Relaxed structures: Pm-3m ScPd3(100) on Im-3m W(100)

5 cells of ScPd3(100) on 8 of W(100), with [02-1] along [01-1]; the film is strained by +0.8% and +0.8% in the plane and −0.7% along its normal. The learned potential PET-MAD placed the film on the substrate, for up to three pairs of terminations. DFT then relaxed up to 6 Å on each side of the interface, with the rest of the substrate held and the rest of the film rigid, and the same atoms of each slab alone.

The interface (45 Pd, 15 Sc and 64 W atoms), relaxed in r2SCAN+rVV10:
124
Lattice="6.3177 6.3177 0 -6.3177 6.3177 0 0 0 35.84" pbc="T T F"
W -1.573 1.579 6.554
W -4.732 4.738 6.554
W -1.573 4.738 6.554
W 1.586 4.738 6.554
W -4.732 7.897 6.554
W -1.573 7.897 6.554
W 1.586 7.897 6.554
W -1.573 11.055 6.554
W -3.156 3.159 7.949
W 0.002 3.159 7.949
W -6.315 6.318 7.949
W -3.156 6.318 7.949
W 0.002 6.318 7.949
W 3.161 6.318 7.949
W -3.156 9.477 7.949
W 0.002 9.477 7.949
W -1.579 1.579 9.599
W 1.58 1.579 9.599
W -4.738 4.738 9.599
W -1.579 4.738 9.599
W 1.58 4.738 9.599
W 4.739 4.738 9.599
W -1.579 7.897 9.599
W 1.58 7.897 9.599
W 0 0 11.143
W -3.159 3.159 11.143
W 0 3.159 11.143
W 3.159 3.159 11.143
W -3.159 6.318 11.143
W 0 6.318 11.143
W 3.159 6.318 11.143
W 0 9.476 11.143
W 1.577 1.58 12.744
W -4.738 4.738 12.741
W -1.578 4.741 12.744
W 1.579 4.738 12.736
W 1.582 7.896 12.744
W -1.58 11.053 12.744
W -1.579 1.579 12.754
W -1.58 7.897 12.754
W -0.003 0.004 14.292
W -0.014 3.162 14.303
W -3.155 6.32 14.292
W 0.003 6.331 14.304
W 3.172 6.315 14.303
W -3.162 9.463 14.303
W -0.004 9.474 14.292
W 3.162 9.472 14.292
W 1.564 1.57 15.897
W -4.739 4.738 15.882
W 1.579 4.738 15.884
W -1.589 4.753 15.897
W 1.594 7.906 15.897
W -1.571 11.041 15.897
W -1.58 1.579 15.986
W -1.58 7.897 15.986
W 2.964 3.088 17.445
W -0.072 3.353 17.446
W 3.23 6.123 17.446
W -3.113 6.214 17.42
W -6.213 6.364 17.421
W 0.195 6.39 17.447
W 3.056 9.429 17.419
W -0.048 9.581 17.42
Pd -1.583 7.894 19.082
Pd 4.736 7.895 19.082
Pd 1.066 2.836 19.614
Pd -2.805 4.234 19.591
Pd 3.472 4.222 19.616
Pd -0.32 5.244 19.613
Pd 2.088 6.628 19.615
Pd -4.242 6.669 19.591
Pd 1.077 9.113 19.589
Pd -0.361 11.55 19.588
Sc 0.247 0.944 21.549
Pd -0.974 3.38 21.492
Sc -2.212 6.063 21.55
Pd 4.128 6.086 21.493
Pd 0.223 7.284 21.492
Pd -3.389 8.5 21.492
Sc 2.906 8.522 21.549
Sc -0.952 9.721 21.549
Pd 1.575 11.05 21.498
Sc 1.575 4.733 21.577
Pd 0.957 2.829 23.451
Pd -2.844 4.112 23.455
Pd 3.48 4.114 23.45
Pd -0.328 5.352 23.451
Pd -4.121 6.63 23.455
Pd 2.195 6.637 23.45
Pd -1.583 7.892 23.505
Pd 4.735 7.892 23.505
Pd 0.956 9.153 23.456
Pd -0.321 11.671 23.456
Sc 0.312 0.941 25.407
Pd -0.951 3.47 25.431
Sc 1.576 4.732 25.407
Sc -2.215 5.995 25.407
Pd 4.104 5.997 25.431
Pd 0.313 7.261 25.431
Pd -3.478 8.524 25.431
Sc 2.839 8.523 25.407
Sc -0.951 9.786 25.407
Pd 1.577 11.051 25.431
Pd 0.944 2.836 27.411
Pd -2.846 4.099 27.411
Pd 3.47 4.101 27.41
Pd -0.32 5.364 27.41
Pd -4.111 6.628 27.41
Pd 2.208 6.626 27.411
Pd -1.583 7.89 27.411
Pd 4.734 7.891 27.41
Pd 0.943 9.155 27.41
Pd -0.319 11.681 27.411
Sc 0.312 0.942 29.303
Pd -0.952 3.468 29.313
Sc 1.575 4.733 29.303
Sc -2.215 5.996 29.303
Pd 4.102 5.995 29.313
Pd 0.312 7.258 29.313
Pd -3.479 8.522 29.313
Sc 2.839 8.523 29.303
Sc -0.952 9.787 29.303
Pd 1.575 11.049 29.313

The strained slab of Pm-3m ScPd3(100) alone (45 Pd and 15 Sc atoms), relaxed in r2SCAN+rVV10:
60
Lattice="6.3177 6.3177 0 -6.3177 6.3177 0 0 0 23.04" pbc="T T F"
Pd 0.943 2.834 6.687
Pd -2.848 4.098 6.687
Pd 3.47 4.098 6.688
Pd -0.32 5.362 6.688
Pd -4.111 6.625 6.688
Pd 2.207 6.625 6.687
Pd -1.584 7.889 6.687
Pd 4.734 7.889 6.688
Pd 0.943 9.152 6.688
Pd -0.32 11.679 6.687
Sc 0.311 0.939 8.536
Sc 1.575 4.729 8.536
Sc -2.216 5.993 8.536
Sc 2.838 8.52 8.536
Sc -0.952 9.784 8.536
Pd -0.952 3.466 8.593
Pd 4.102 5.993 8.593
Pd 0.311 7.257 8.593
Pd -3.479 8.52 8.593
Pd 1.575 11.047 8.593
Pd 0.943 2.834 10.537
Pd -2.847 4.098 10.537
Pd 3.47 4.098 10.537
Pd -0.32 5.362 10.537
Pd -4.111 6.625 10.537
Pd 2.207 6.625 10.537
Pd -1.584 7.888 10.537
Pd 4.734 7.889 10.537
Pd 0.943 9.152 10.537
Pd -0.32 11.679 10.537
Sc 0.311 0.938 12.451
Pd -0.952 3.467 12.475
Sc 1.575 4.729 12.451
Sc -2.216 5.992 12.451
Pd 4.103 5.994 12.475
Pd 0.312 7.258 12.475
Pd -3.479 8.521 12.475
Sc 2.838 8.519 12.451
Sc -0.952 9.783 12.451
Pd 1.576 11.048 12.475
Pd 0.943 2.832 14.454
Pd -2.847 4.096 14.454
Pd 3.469 4.097 14.453
Pd -0.321 5.361 14.453
Pd -4.112 6.624 14.453
Pd 2.207 6.623 14.454
Pd -1.584 7.887 14.454
Pd 4.733 7.888 14.453
Pd 0.942 9.151 14.453
Pd -0.32 11.677 14.454
Sc 0.311 0.939 16.347
Sc 1.574 4.729 16.347
Sc -2.216 5.993 16.347
Sc 2.838 8.52 16.347
Sc -0.953 9.784 16.347
Pd -0.953 3.464 16.357
Pd 4.101 5.991 16.357
Pd 0.311 7.255 16.357
Pd -3.48 8.519 16.357
Pd 1.574 11.046 16.357

The interface (45 Pd, 15 Sc and 64 W atoms), relaxed in r2SCAN+rVV10:
124
Lattice="6.3177 6.3177 0 -6.3177 6.3177 0 0 0 36" pbc="T T F"
W -1.573 1.579 6.563
W -4.732 4.738 6.563
W -1.573 4.738 6.563
W 1.586 4.738 6.563
W -4.732 7.897 6.563
W -1.573 7.897 6.563
W 1.586 7.897 6.563
W -1.573 11.055 6.563
W -3.156 3.159 7.958
W 0.002 3.159 7.958
W -6.315 6.318 7.958
W -3.156 6.318 7.958
W 0.002 6.318 7.958
W 3.161 6.318 7.958
W -3.156 9.477 7.958
W 0.002 9.477 7.958
W -1.579 1.579 9.608
W 1.58 1.579 9.608
W -4.738 4.738 9.608
W -1.579 4.738 9.608
W 1.58 4.738 9.608
W 4.739 4.738 9.608
W -1.579 7.897 9.608
W 1.58 7.897 9.608
W 0 0 11.152
W -3.159 3.159 11.152
W 0 3.159 11.152
W 3.159 3.159 11.152
W -3.159 6.318 11.152
W 0 6.318 11.152
W 3.159 6.318 11.152
W 0 9.476 11.152
W -1.572 1.577 12.747
W 1.577 11.049 12.75
W -1.58 4.74 12.76
W 1.581 4.745 12.75
W 4.738 4.738 12.762
W -4.737 7.896 12.758
W -1.586 7.899 12.751
W 1.579 7.896 12.758
W -3.134 3.143 14.32
W 0.018 3.185 14.317
W 3.16 3.173 14.295
W -3.175 6.293 14.322
W -0.024 6.335 14.323
W 3.17 6.312 14.297
W -0.014 9.478 14.298
W -0.002 12.62 14.298
W -1.522 1.566 15.873
W 1.58 1.58 15.905
W 1.588 4.792 15.893
W -1.637 7.913 15.89
W 1.584 7.897 15.906
W 1.564 11 15.887
W -1.58 4.745 15.96
W -1.579 11.053 16.009
W 0.098 0.149 17.443
W 3.062 3.063 17.415
W 3.054 6.413 17.426
W 0.131 9.377 17.432
W -2.867 2.898 17.484
W 0.211 3.413 17.469
W -3.412 6.039 17.482
W -0.259 6.573 17.477
Pd -1.543 4.75 19.411
Sc -1.55 11.073 19.541
Pd 2.173 3.456 19.769
Sc 1.076 5.908 19.844
Pd -5.252 6.063 19.775
Sc -2.677 7.379 19.832
Pd 3.48 7.365 19.765
Pd -0.227 8.474 19.786
Sc -0.378 2.142 19.878
Sc 2.161 9.935 19.857
Pd -2.192 2.923 21.677
Pd 0.3 4.111 21.677
Pd -3.373 5.413 21.672
Pd 2.921 5.38 21.668
Pd -0.888 6.593 21.67
Pd 5.397 6.614 21.673
Pd -4.69 7.916 21.7
Pd 1.627 7.915 21.701
Pd -2.161 9.218 21.665
Pd 0.32 10.458 21.673
Pd 2.247 3.5 23.63
Pd -5.321 6.02 23.631
Pd 3.52 7.292 23.632
Pd -0.28 8.541 23.628
Sc -0.28 2.22 23.69
Pd -1.538 4.76 23.665
Sc 1.001 6.017 23.69
Sc -2.793 7.3 23.69
Sc 2.239 9.82 23.69
Sc -1.539 11.076 23.711
Pd -2.17 2.864 25.588
Pd 0.358 4.128 25.587
Pd -3.432 5.391 25.587
Pd 2.885 5.392 25.588
Pd -0.906 6.655 25.588
Pd 5.413 6.655 25.587
Pd -4.697 7.919 25.588
Pd 1.622 7.918 25.587
Pd -2.169 9.182 25.587
Pd 0.357 10.446 25.588
Pd 2.254 3.498 27.531
Pd -1.537 4.761 27.531
Pd -5.327 6.025 27.531
Pd 3.518 7.288 27.531
Pd -0.273 8.552 27.531
Sc -0.271 2.234 27.606
Sc 0.992 6.024 27.606
Sc -2.798 7.288 27.606
Sc 2.256 9.815 27.606
Sc -1.535 11.078 27.606
Pd -2.169 2.866 29.44
Pd 0.359 4.129 29.44
Pd -3.432 5.393 29.44
Pd 2.885 5.393 29.44
Pd -0.905 6.656 29.44
Pd 5.413 6.656 29.44
Pd -4.696 7.92 29.44
Pd 1.622 7.92 29.44
Pd -2.168 9.183 29.44
Pd 0.358 10.447 29.44

The strained slab of Pm-3m ScPd3(100) alone (45 Pd and 15 Sc atoms), relaxed in r2SCAN+rVV10:
60
Lattice="6.3177 6.3177 0 -6.3177 6.3177 0 0 0 23.04" pbc="T T F"
Pd 2.322 3.51 6.673
Pd -1.469 4.774 6.673
Pd -5.259 6.037 6.673
Pd 3.585 7.301 6.673
Pd -0.205 8.564 6.673
Sc -0.205 2.246 6.761
Sc 1.058 6.037 6.761
Sc -2.732 7.301 6.761
Sc 2.322 9.828 6.761
Sc -1.469 11.091 6.761
Pd -2.101 2.878 8.578
Pd 0.427 4.142 8.578
Pd -3.364 5.405 8.578
Pd 2.954 5.405 8.578
Pd -0.837 6.669 8.578
Pd 5.481 6.669 8.578
Pd -4.628 7.932 8.578
Pd 1.69 7.932 8.578
Pd -2.101 9.196 8.578
Pd 0.426 10.459 8.578
Sc -0.205 2.246 10.608
Pd 2.322 3.51 10.559
Pd -1.469 4.773 10.559
Pd -5.259 6.037 10.559
Sc 1.058 6.037 10.608
Sc -2.732 7.301 10.608
Pd 3.585 7.301 10.559
Pd -0.205 8.564 10.559
Sc 2.322 9.828 10.608
Sc -1.469 11.091 10.608
Pd -2.101 2.878 12.504
Pd 0.427 4.142 12.504
Pd -3.364 5.405 12.504
Pd 2.953 5.405 12.504
Pd -0.838 6.669 12.504
Pd 5.481 6.669 12.504
Pd -4.628 7.933 12.504
Pd 1.69 7.932 12.504
Pd -2.1 9.196 12.504
Pd 0.426 10.46 12.504
Pd 2.322 3.511 14.447
Pd -1.468 4.775 14.447
Pd -5.259 6.038 14.447
Pd 3.586 7.302 14.447
Pd -0.205 8.565 14.447
Sc -0.203 2.247 14.523
Sc 1.061 6.038 14.523
Sc -2.73 7.302 14.523
Sc 2.324 9.829 14.523
Sc -1.466 11.092 14.523
Pd -2.1 2.88 16.357
Pd 0.427 4.143 16.357
Pd -3.364 5.406 16.357
Pd 2.954 5.407 16.357
Pd -0.837 6.67 16.357
Pd 5.481 6.67 16.357
Pd -4.627 7.934 16.357
Pd 1.691 7.934 16.357
Pd -2.1 9.197 16.357
Pd 0.427 10.461 16.357
